Relaxed structures: C2/c BiVO4(11-1) on C2/c NdNbO4(110)

1 cell of BiVO4(11-1) on 1 of NdNbO4(110), with [101] along [001]; the film is strained by +1.8% and −1.8% in the plane and +0.2% along its normal. The learned potential PET-MAD placed the film on the substrate, for up to three pairs of terminations. DFT then relaxed up to 6 Å on each side of the interface, with the rest of the substrate held and the rest of the film rigid, and the same atoms of each slab alone.

The interface (8 Bi, 8 Nb, 8 Nd, 64 O and 8 V atoms), relaxed in r2SCAN+rVV10:
96
Lattice="5.1568 0 0 -2.3752 6.2661 0 0 0 51.2" pbc="T T F"
O 4.138 0.091 6.802
Nd 0.214 4.492 7.119
O 1.102 2.313 7.446
O 3.747 2.91 7.777
Nb -0.086 0.986 8.092
O -1.14 5.895 8.398
O 1.361 4.463 9.045
Nb 2.56 3.004 9.257
O 3.965 1.111 9.674
O 1.43 1.789 10.188
O 3.68 3.745 10.536
Nd -0.076 5.798 10.61
Nd -0.273 2.151 11.951
O 1.12 4.173 12.006
O -1.711 6.157 12.432
O 3.243 0.552 12.751
Nb 2.305 4.854 13.255
O 3.49 3.452 13.499
O 0.917 2.12 14.04
Nb 2.102 0.719 14.284
O 1.165 5.021 14.788
O -1.414 5.681 15.106
O 3.287 1.4 15.533
Nd -0.476 3.421 15.588
O 0.714 1.805 16.912
Nd 2.102 6.05 16.857
O 3.039 3.79 17.338
O 0.461 4.45 17.657
Nb 1.899 2.486 18.161
O 3.084 1.085 18.405
O -1.865 6.019 18.946
Nb -0.679 4.617 19.189
O 0.758 2.653 19.694
O 3.337 3.313 20.012
O 0.504 5.289 20.448
Nd 4.269 1.05 20.477
Nd 1.702 3.693 21.791
O -2.057 5.697 21.812
O 2.602 1.425 22.259
O -0.03 2.158 22.465
Nb 1.487 0.106 23.083
O 0.314 5.001 23.352
Nb 4.076 2.188 24.046
O 2.875 3.619 23.977
O 0.161 0.347 24.471
O 2.77 0.906 24.893
O 0.202 2.9 25.153
Nd 1.476 4.958 25.499
Bi 1.379 1.339 26.613
O -1.589 5.279 26.788
O 3.146 2.708 27.171
O 3.164 0.048 27.482
O 0.64 3.649 27.522
V -1.026 3.958 27.74
O -0.012 1.386 28.826
V 3.703 0.506 29.04
O -1.07 4.16 29.471
O 2.449 1.29 29.872
O 1.724 5.382 29.986
Bi 0.949 3.076 30.174
Bi -1.569 5.612 31.342
O -0.306 1.589 31.494
O 2.852 3.483 31.832
O 0.318 4.395 32.132
V 3.548 2.072 32.521
O 2.236 0.992 32.801
O 2.376 5.79 33.393
V 1.054 4.719 33.668
O -0.875 2.4 34.056
O 1.742 3.37 34.48
O -0.22 5.237 34.712
Bi 0.946 1.062 34.855
Bi 3.587 3.673 36.011
O 2.381 5.768 36.165
O 2.788 1.366 36.384
O 0.25 2.347 36.816
V 3.48 0.025 37.204
O -0.207 5.211 37.485
O 2.308 3.743 38.077
V 0.986 2.671 38.351
O 4.214 0.353 38.739
O 1.674 1.323 39.163
O -0.25 3.259 39.38
Bi -1.459 5.35 39.515
Bi 3.567 1.63 40.737
O 2.184 3.712 40.806
O 0.38 5.722 41.074
O 0.219 0.485 41.602
V 1.003 4.305 41.846
O -0.441 3.286 42.125
O 2.518 1.717 42.847
V 1.055 0.714 43.128
O 1.769 4.48 43.328
O -0.866 5.499 43.806
Bi 3.635 3.346 43.979
O 0.117 1.547 44.211

The slab of C2/c NdNbO4(110) alone (8 Nb, 8 Nd and 32 O atoms), relaxed in r2SCAN+rVV10:
48
Lattice="5.1568 0 0 -2.3752 6.2661 0 0 0 32" pbc="T T F"
O 4.138 0.091 6.573
Nd 0.214 4.492 6.89
O 1.102 2.313 7.217
O 3.747 2.91 7.548
Nb -0.086 0.986 7.863
O -1.14 5.895 8.169
O 1.361 4.463 8.816
Nb 2.56 3.004 9.028
O 3.965 1.111 9.444
O 1.43 1.789 9.959
O 3.68 3.745 10.307
Nd -0.076 5.798 10.381
Nd -0.273 2.151 11.722
O 1.12 4.173 11.777
O -1.711 6.157 12.203
O 3.243 0.552 12.522
Nb 2.305 4.854 13.026
O 3.49 3.452 13.27
O 0.917 2.12 13.811
Nb 2.102 0.719 14.055
O 1.165 5.021 14.559
O -1.414 5.681 14.877
O 3.287 1.4 15.303
Nd -0.476 3.421 15.359
Nd 2.102 6.05 16.628
O 0.714 1.805 16.683
O 3.039 3.79 17.109
O 0.461 4.45 17.428
Nb 1.899 2.486 17.932
O 3.084 1.085 18.175
O -1.865 6.019 18.717
Nb -0.679 4.617 18.96
O 0.758 2.653 19.464
O 3.337 3.313 19.783
O 0.51 5.294 20.198
Nd 4.263 1.055 20.276
Nd 1.702 3.672 21.523
O -2.102 5.714 21.632
O 2.572 1.432 21.948
O 0.045 2.106 22.435
Nb 1.437 0.207 22.866
O 0.242 4.986 23.035
O 2.778 3.583 23.721
Nb 4.099 2.225 24.02
O 0.276 0.315 24.361
O 2.91 0.879 24.648
Nd 1.396 4.977 24.92
O -0.122 3.125 25.309

The strained slab of C2/c BiVO4(11-1) alone (8 Bi, 32 O and 8 V atoms), relaxed in r2SCAN+rVV10:
48
Lattice="5.1568 0 0 -2.3752 6.2661 0 0 0 30.72" pbc="T T F"
O -0.777 3.201 6.597
Bi 0.886 1.403 6.821
O 2.99 5.519 6.998
O 2.731 0.272 7.468
V 3.437 4.035 7.675
O 1.967 3.037 7.946
O -0.192 1.452 8.669
V 3.508 0.444 8.952
O -0.878 4.245 9.203
O 1.741 5.286 9.725
O 2.337 1.053 9.989
Bi 0.92 3.113 10.064
Bi -1.577 5.653 11.287
O -0.413 1.484 11.412
O 2.853 3.46 11.683
O 0.268 4.38 12.053
V 3.498 2.058 12.441
O 2.187 0.978 12.722
O 2.326 5.776 13.313
V 1.004 4.704 13.588
O 4.232 2.385 13.976
O 1.692 3.356 14.4
O -0.27 5.223 14.633
Bi 0.896 1.047 14.775
Bi 3.537 3.659 15.931
O 2.331 5.753 16.085
O 2.738 1.352 16.304
O 0.201 2.333 16.736
V 3.43 0.01 17.125
O -0.256 5.196 17.405
O 2.258 3.728 17.997
V 0.936 2.656 18.271
O 4.164 0.338 18.66
O 1.624 1.308 19.084
O -0.3 3.244 19.3
Bi -1.509 5.335 19.436
Bi 3.517 1.615 20.657
O 2.135 3.698 20.726
O 0.33 5.707 20.995
O 0.169 0.47 21.522
V 0.954 4.291 21.766
O -0.491 3.271 22.045
O 2.468 1.702 22.767
V 1.005 0.699 23.049
O 1.72 4.465 23.249
O -0.915 5.484 23.726
Bi 3.586 3.332 23.899
O 0.067 1.532 24.131
